Relaxed surfaces of VAl2 (I41/amd)

Miller indices refer to the conventional cell with roughly a = 3.8 Å, c = 23.8 Å. A slab's termination, or an adsorbate's site, needn't be the most stable one. Unless it was free, the lattice is the bulk crystal's, which may come from another functional.

A (116) slab (32 Al and 16 V atoms), relaxed in r2SCAN:
48
Lattice="5.401 0 0 0 14.3342 0 0 0 21.4221" pbc="T T F"
Al 0.611 0.733 7.245
Al 2.051 2.988 7.171
Al 0.707 5.421 7.171
Al 3.414 5.463 7.159
Al 4.79 7.9 7.245
Al 3.351 10.155 7.171
Al 1.987 12.63 7.159
Al 4.694 12.588 7.171
V 3.309 0.621 7.586
V 4.692 3.106 7.603
V 2.092 7.788 7.586
V 0.709 10.273 7.603
Al 4.764 1.431 9.585
V 2.069 1.574 9.633
Al 0.7 3.909 9.557
Al 3.379 3.922 9.578
V 4.773 6.213 9.554
Al 2.036 6.301 9.645
Al 0.637 8.598 9.585
V 3.332 8.741 9.633
Al 2.022 11.089 9.578
Al 4.701 11.076 9.557
V 0.628 13.381 9.554
Al 3.365 13.468 9.645
Al 3.379 2.317 11.844
V 2.069 4.665 11.79
Al 4.764 4.808 11.838
Al 3.365 7.104 11.778
Al 2.022 9.484 11.844
V 3.332 11.832 11.79
Al 0.637 11.975 11.838
Al 2.036 14.271 11.778
V 4.773 0.025 11.868
Al 0.7 2.329 11.865
V 0.628 7.192 11.868
Al 4.701 9.496 11.865
V 4.692 3.132 13.819
V 3.309 5.618 13.836
V 0.709 10.299 13.819
V 2.092 12.785 13.836
Al 0.611 5.506 14.177
Al 4.79 12.673 14.177
Al 0.707 0.817 14.251
Al 3.414 0.775 14.263
Al 2.051 3.251 14.251
Al 1.987 7.942 14.263
Al 4.694 7.984 14.251
Al 3.351 10.418 14.251

A (116) slab with H added as an adsorbate (64 Al, 1 H and 32 V atoms), relaxed in r2SCAN with the first 48 atoms held:
97
Lattice="10.8021 0 0 0 14.3342 0 0 0 21.4221" pbc="T T F"
Al 2.051 2.988 5.921
Al 7.452 2.988 5.921
Al 0.707 5.421 5.921
Al 6.108 5.421 5.921
Al 3.414 5.463 5.909
Al 8.815 5.463 5.909
Al 3.351 10.155 5.921
Al 8.752 10.155 5.921
Al 1.987 12.63 5.909
Al 4.694 12.588 5.921
Al 7.388 12.63 5.909
Al 10.095 12.588 5.921
Al 0.611 0.733 5.995
Al 6.012 0.733 5.995
Al 4.79 7.9 5.995
Al 10.191 7.9 5.995
V 3.309 0.621 6.336
V 8.71 0.621 6.336
V 2.092 7.788 6.336
V 7.493 7.788 6.336
V 4.692 3.106 6.353
V 10.093 3.106 6.353
V 0.709 10.273 6.353
V 6.11 10.273 6.353
Al 4.764 1.431 8.335
Al 10.165 1.431 8.335
Al 0.7 3.909 8.307
Al 3.379 3.922 8.328
Al 6.101 3.909 8.307
Al 8.78 3.922 8.328
V 4.773 6.213 8.304
V 10.174 6.213 8.304
Al 0.637 8.598 8.335
Al 6.038 8.598 8.335
Al 2.022 11.089 8.328
Al 4.701 11.076 8.307
Al 7.423 11.089 8.328
Al 10.102 11.076 8.307
V 0.628 13.381 8.304
V 6.029 13.381 8.304
V 2.069 1.574 8.383
V 7.47 1.574 8.383
Al 2.036 6.301 8.395
Al 7.437 6.301 8.395
V 3.332 8.741 8.383
V 8.733 8.741 8.383
Al 3.365 13.468 8.395
Al 8.766 13.468 8.395
V 2.068 4.664 10.536
V 7.47 4.667 10.538
Al 3.362 7.106 10.525
Al 8.765 7.106 10.527
V 3.328 11.828 10.535
V 8.746 11.827 10.543
Al 2.035 14.267 10.529
Al 7.435 14.268 10.53
V 4.763 0.024 10.624
Al 0.699 2.334 10.618
Al 3.377 2.316 10.594
Al 6.099 2.331 10.616
Al 8.778 2.315 10.595
Al 4.763 4.808 10.591
Al 10.167 4.812 10.589
V 0.627 7.202 10.624
V 6.031 7.193 10.619
Al 2.017 9.483 10.59
Al 4.7 9.497 10.605
Al 7.422 9.485 10.595
Al 10.1 9.496 10.613
Al 0.638 11.977 10.56
Al 6.036 11.977 10.589
V 10.173 0.026 10.65
V 4.685 3.128 12.573
V 10.083 3.137 12.574
V 3.302 5.626 12.585
V 8.707 5.622 12.587
V 0.724 10.332 12.571
V 6.099 10.296 12.566
V 2.048 12.78 12.61
V 7.487 12.794 12.599
Al 0.606 5.517 12.927
Al 6.007 5.508 12.927
Al 4.776 12.672 12.924
Al 10.115 12.711 12.866
Al 0.695 0.845 13.013
Al 3.4 0.778 13.018
Al 6.093 0.818 13.006
Al 8.799 0.797 13.037
Al 2.047 3.26 13
Al 7.443 3.256 13.001
Al 7.386 7.946 13.011
Al 1.984 7.957 13.02
Al 4.693 7.981 12.999
Al 10.093 8 13.008
Al 3.377 10.408 12.974
Al 8.729 10.418 13.003
H 0.841 11.836 13.622

A (116) slab with H added as an adsorbate (64 Al, 1 H and 32 V atoms), relaxed in r2SCAN with the first 48 atoms held:
97
Lattice="10.8021 0 0 0 14.3342 0 0 0 21.4221" pbc="T T F"
Al 2.051 2.988 5.921
Al 7.452 2.988 5.921
Al 0.707 5.421 5.921
Al 6.108 5.421 5.921
Al 3.414 5.463 5.909
Al 8.815 5.463 5.909
Al 3.351 10.155 5.921
Al 8.752 10.155 5.921
Al 1.987 12.63 5.909
Al 4.694 12.588 5.921
Al 7.388 12.63 5.909
Al 10.095 12.588 5.921
Al 0.611 0.733 5.995
Al 6.012 0.733 5.995
Al 4.79 7.9 5.995
Al 10.191 7.9 5.995
V 3.309 0.621 6.336
V 8.71 0.621 6.336
V 2.092 7.788 6.336
V 7.493 7.788 6.336
V 4.692 3.106 6.353
V 10.093 3.106 6.353
V 0.709 10.273 6.353
V 6.11 10.273 6.353
Al 4.764 1.431 8.335
Al 10.165 1.431 8.335
Al 0.7 3.909 8.307
Al 3.379 3.922 8.328
Al 6.101 3.909 8.307
Al 8.78 3.922 8.328
V 4.773 6.213 8.304
V 10.174 6.213 8.304
Al 0.637 8.598 8.335
Al 6.038 8.598 8.335
Al 2.022 11.089 8.328
Al 4.701 11.076 8.307
Al 7.423 11.089 8.328
Al 10.102 11.076 8.307
V 0.628 13.381 8.304
V 6.029 13.381 8.304
V 2.069 1.574 8.383
V 7.47 1.574 8.383
Al 2.036 6.301 8.395
Al 7.437 6.301 8.395
V 3.332 8.741 8.383
V 8.733 8.741 8.383
Al 3.365 13.468 8.395
Al 8.766 13.468 8.395
V 2.064 4.669 10.537
V 7.467 4.662 10.535
Al 3.364 7.105 10.525
Al 8.764 7.103 10.526
V 8.738 11.834 10.542
Al 2.028 14.27 10.532
Al 7.428 14.268 10.527
V 10.162 0.03 10.622
Al 0.694 2.332 10.617
Al 3.377 2.326 10.577
Al 6.095 2.33 10.619
Al 8.774 2.316 10.591
Al 4.762 4.807 10.591
Al 10.162 4.808 10.588
V 0.628 7.192 10.618
V 6.03 7.191 10.618
Al 2.023 9.487 10.591
Al 4.704 9.494 10.608
Al 7.424 9.481 10.594
Al 10.102 9.497 10.614
V 3.356 11.836 10.558
Al 0.647 11.979 10.594
Al 6.05 11.966 10.568
V 4.752 0.023 10.66
V 4.674 3.127 12.578
V 10.076 3.136 12.572
V 3.299 5.621 12.583
V 8.701 5.616 12.586
V 0.705 10.301 12.564
V 6.109 10.294 12.569
V 2.124 12.828 12.632
V 7.489 12.783 12.589
Al 0.6 5.511 12.928
Al 6.002 5.506 12.926
Al 4.831 12.632 12.871
Al 10.194 12.679 12.925
Al 0.675 0.831 12.999
Al 3.389 0.83 12.962
Al 6.097 0.817 13
Al 8.799 0.78 13.013
Al 7.44 3.25 13.002
Al 2.034 3.262 13.002
Al 1.98 7.943 13.006
Al 7.383 7.943 13.015
Al 4.69 7.978 13.002
Al 10.088 7.985 12.999
Al 3.34 10.397 12.987
Al 8.754 10.418 13.002
H 3.369 13.39 13.809

A (116) slab with Cl added as an adsorbate (64 Al, 1 Cl and 32 V atoms), relaxed in r2SCAN with the first 48 atoms held:
97
Lattice="10.8021 0 0 0 14.3342 0 0 0 21.4221" pbc="T T F"
Al 2.051 2.988 5.921
Al 7.452 2.988 5.921
Al 0.707 5.421 5.921
Al 6.108 5.421 5.921
Al 3.414 5.463 5.909
Al 8.815 5.463 5.909
Al 3.351 10.155 5.921
Al 8.752 10.155 5.921
Al 1.987 12.63 5.909
Al 4.694 12.588 5.921
Al 7.388 12.63 5.909
Al 10.095 12.588 5.921
Al 0.611 0.733 5.995
Al 6.012 0.733 5.995
Al 4.79 7.9 5.995
Al 10.191 7.9 5.995
V 3.309 0.621 6.336
V 8.71 0.621 6.336
V 2.092 7.788 6.336
V 7.493 7.788 6.336
V 4.692 3.106 6.353
V 10.093 3.106 6.353
V 0.709 10.273 6.353
V 6.11 10.273 6.353
Al 4.764 1.431 8.335
Al 10.165 1.431 8.335
Al 0.7 3.909 8.307
Al 3.379 3.922 8.328
Al 6.101 3.909 8.307
Al 8.78 3.922 8.328
V 4.773 6.213 8.304
V 10.174 6.213 8.304
Al 0.637 8.598 8.335
Al 6.038 8.598 8.335
Al 2.022 11.089 8.328
Al 4.701 11.076 8.307
Al 7.423 11.089 8.328
Al 10.102 11.076 8.307
V 0.628 13.381 8.304
V 6.029 13.381 8.304
V 2.069 1.574 8.383
V 7.47 1.574 8.383
Al 2.036 6.301 8.395
Al 7.437 6.301 8.395
V 3.332 8.741 8.383
V 8.733 8.741 8.383
Al 3.365 13.468 8.395
Al 8.766 13.468 8.395
V 2.068 4.655 10.531
V 7.471 4.664 10.534
Al 3.358 7.098 10.526
Al 8.759 7.103 10.528
V 8.738 11.821 10.526
Al 2.041 14.266 10.526
Al 7.442 14.275 10.518
V 4.775 0.033 10.612
V 10.185 0.037 10.607
Al 0.705 2.331 10.614
Al 3.381 2.317 10.591
Al 6.104 2.333 10.612
Al 8.782 2.321 10.589
Al 4.766 4.804 10.586
Al 10.167 4.81 10.585
V 0.616 7.203 10.617
V 6.03 7.188 10.623
Al 2.011 9.484 10.615
Al 4.716 9.485 10.58
Al 7.42 9.481 10.593
Al 10.086 9.492 10.618
V 3.339 11.809 10.575
Al 0.648 11.972 10.62
Al 6.042 11.974 10.581
V 4.689 3.125 12.569
V 10.092 3.132 12.566
V 3.31 5.604 12.583
V 8.712 5.619 12.587
V 0.693 10.268 12.63
V 6.096 10.289 12.563
V 2.063 12.844 12.646
V 7.497 12.804 12.572
Al 10.127 12.721 12.845
Al 0.608 5.496 12.922
Al 6.013 5.499 12.926
Al 3.463 10.36 12.915
Al 4.817 12.698 12.89
Al 0.696 0.827 13.02
Al 3.414 0.779 13.031
Al 6.107 0.826 12.991
Al 8.806 0.797 13.008
Al 2.05 3.248 12.997
Al 7.453 3.253 12.996
Al 1.983 7.89 12.981
Al 7.39 7.943 13.016
Al 4.697 7.952 13.007
Al 10.093 7.986 13.029
Al 8.744 10.426 13.014
Cl 1.96 11.245 14.508

A (116) slab with Cl added as an adsorbate (64 Al, 1 Cl and 32 V atoms), relaxed in r2SCAN with the first 48 atoms held:
97
Lattice="10.8021 0 0 0 14.3342 0 0 0 21.4221" pbc="T T F"
Al 2.051 2.988 5.921
Al 7.452 2.988 5.921
Al 0.707 5.421 5.921
Al 6.108 5.421 5.921
Al 3.414 5.463 5.909
Al 8.815 5.463 5.909
Al 3.351 10.155 5.921
Al 8.752 10.155 5.921
Al 1.987 12.63 5.909
Al 4.694 12.588 5.921
Al 7.388 12.63 5.909
Al 10.095 12.588 5.921
Al 0.611 0.733 5.995
Al 6.012 0.733 5.995
Al 4.79 7.9 5.995
Al 10.191 7.9 5.995
V 3.309 0.621 6.336
V 8.71 0.621 6.336
V 2.092 7.788 6.336
V 7.493 7.788 6.336
V 4.692 3.106 6.353
V 10.093 3.106 6.353
V 0.709 10.273 6.353
V 6.11 10.273 6.353
Al 4.764 1.431 8.335
Al 10.165 1.431 8.335
Al 0.7 3.909 8.307
Al 3.379 3.922 8.328
Al 6.101 3.909 8.307
Al 8.78 3.922 8.328
V 4.773 6.213 8.304
V 10.174 6.213 8.304
Al 0.637 8.598 8.335
Al 6.038 8.598 8.335
Al 2.022 11.089 8.328
Al 4.701 11.076 8.307
Al 7.423 11.089 8.328
Al 10.102 11.076 8.307
V 0.628 13.381 8.304
V 6.029 13.381 8.304
V 2.069 1.574 8.383
V 7.47 1.574 8.383
Al 2.036 6.301 8.395
Al 7.437 6.301 8.395
V 3.332 8.741 8.383
V 8.733 8.741 8.383
Al 3.365 13.468 8.395
Al 8.766 13.468 8.395
V 2.068 4.672 10.529
V 7.472 4.666 10.534
Al 3.364 7.105 10.522
Al 8.767 7.108 10.524
V 3.33 11.822 10.537
V 8.732 11.832 10.532
Al 2.033 14.266 10.529
Al 7.429 14.269 10.527
V 4.759 0.029 10.629
Al 0.696 2.345 10.61
Al 3.373 2.319 10.595
Al 6.097 2.332 10.615
Al 8.775 2.317 10.593
Al 4.764 4.808 10.588
Al 10.168 4.819 10.583
V 0.629 7.204 10.626
V 6.033 7.189 10.611
Al 2.018 9.475 10.585
Al 4.699 9.489 10.594
Al 7.421 9.482 10.587
Al 10.101 9.505 10.623
Al 0.641 11.975 10.606
Al 6.03 11.979 10.586
V 10.163 0.033 10.67
V 4.687 3.135 12.571
V 10.075 3.156 12.57
V 3.303 5.629 12.581
V 8.709 5.622 12.583
V 0.728 10.272 12.606
V 6.088 10.286 12.553
V 2.105 12.82 12.633
V 7.466 12.798 12.598
Al 10.037 12.739 12.844
Al 0.605 5.522 12.925
Al 6.006 5.509 12.924
Al 3.391 10.386 12.931
Al 4.774 12.675 12.923
Al 3.404 0.798 13.025
Al 6.091 0.826 13.004
Al 8.792 0.816 13.043
Al 0.703 0.898 12.969
Al 2.052 3.28 12.995
Al 7.439 3.262 13.001
Al 7.38 7.936 13.001
Al 1.989 7.952 13.029
Al 4.695 7.969 12.992
Al 10.087 7.991 13.01
Al 8.692 10.399 12.967
Cl 0.733 11.938 14.473

A (116) slab with Cl added as an adsorbate (64 Al, 1 Cl and 32 V atoms), relaxed in r2SCAN with the first 48 atoms held:
97
Lattice="10.8021 0 0 0 14.3342 0 0 0 21.4221" pbc="T T F"
Al 2.051 2.988 5.921
Al 7.452 2.988 5.921
Al 0.707 5.421 5.921
Al 6.108 5.421 5.921
Al 3.414 5.463 5.909
Al 8.815 5.463 5.909
Al 3.351 10.155 5.921
Al 8.752 10.155 5.921
Al 1.987 12.63 5.909
Al 4.694 12.588 5.921
Al 7.388 12.63 5.909
Al 10.095 12.588 5.921
Al 0.611 0.733 5.995
Al 6.012 0.733 5.995
Al 4.79 7.9 5.995
Al 10.191 7.9 5.995
V 3.309 0.621 6.336
V 8.71 0.621 6.336
V 2.092 7.788 6.336
V 7.493 7.788 6.336
V 4.692 3.106 6.353
V 10.093 3.106 6.353
V 0.709 10.273 6.353
V 6.11 10.273 6.353
Al 4.764 1.431 8.335
Al 10.165 1.431 8.335
Al 0.7 3.909 8.307
Al 3.379 3.922 8.328
Al 6.101 3.909 8.307
Al 8.78 3.922 8.328
V 4.773 6.213 8.304
V 10.174 6.213 8.304
Al 0.637 8.598 8.335
Al 6.038 8.598 8.335
Al 2.022 11.089 8.328
Al 4.701 11.076 8.307
Al 7.423 11.089 8.328
Al 10.102 11.076 8.307
V 0.628 13.381 8.304
V 6.029 13.381 8.304
V 2.069 1.574 8.383
V 7.47 1.574 8.383
Al 2.036 6.301 8.395
Al 7.437 6.301 8.395
V 3.332 8.741 8.383
V 8.733 8.741 8.383
Al 3.365 13.468 8.395
Al 8.766 13.468 8.395
V 2.034 4.631 10.474
V 7.467 4.668 10.526
Al 8.774 7.11 10.519
V 3.335 11.838 10.531
V 8.736 11.837 10.53
Al 2.038 14.274 10.525
Al 7.438 14.274 10.523
V 4.776 0.032 10.619
V 10.17 0.029 10.614
Al 0.703 2.33 10.599
Al 3.383 2.318 10.582
Al 6.106 2.338 10.619
Al 8.783 2.319 10.594
Al 4.742 4.819 10.629
Al 10.164 4.801 10.572
Al 3.36 7.063 10.59
V 0.643 7.189 10.634
V 6.049 7.206 10.616
Al 2.029 9.48 10.587
Al 4.702 9.496 10.617
Al 7.431 9.493 10.587
Al 10.106 9.505 10.616
Al 0.639 11.978 10.587
Al 6.038 11.982 10.586
V 4.698 3.125 12.571
V 10.122 3.128 12.566
V 8.718 5.639 12.579
V 0.72 10.303 12.569
V 6.135 10.312 12.57
V 2.106 12.792 12.583
V 7.501 12.79 12.582
Al 0.594 5.495 12.841
Al 2.05 3.226 12.91
Al 6.087 5.534 12.872
Al 4.802 12.684 12.927
Al 10.202 12.682 12.923
Al 0.713 0.807 12.997
Al 3.423 0.779 13.004
Al 6.123 0.815 12.999
Al 8.827 0.782 13.013
Al 7.475 3.253 12.996
V 3.389 5.668 12.969
Al 1.997 8.008 12.976
Al 4.739 8.031 12.991
Al 7.418 7.966 13.006
Al 10.114 7.99 13.005
Al 3.364 10.437 12.991
Al 8.767 10.428 12.996
Cl 3.194 5.511 15.178
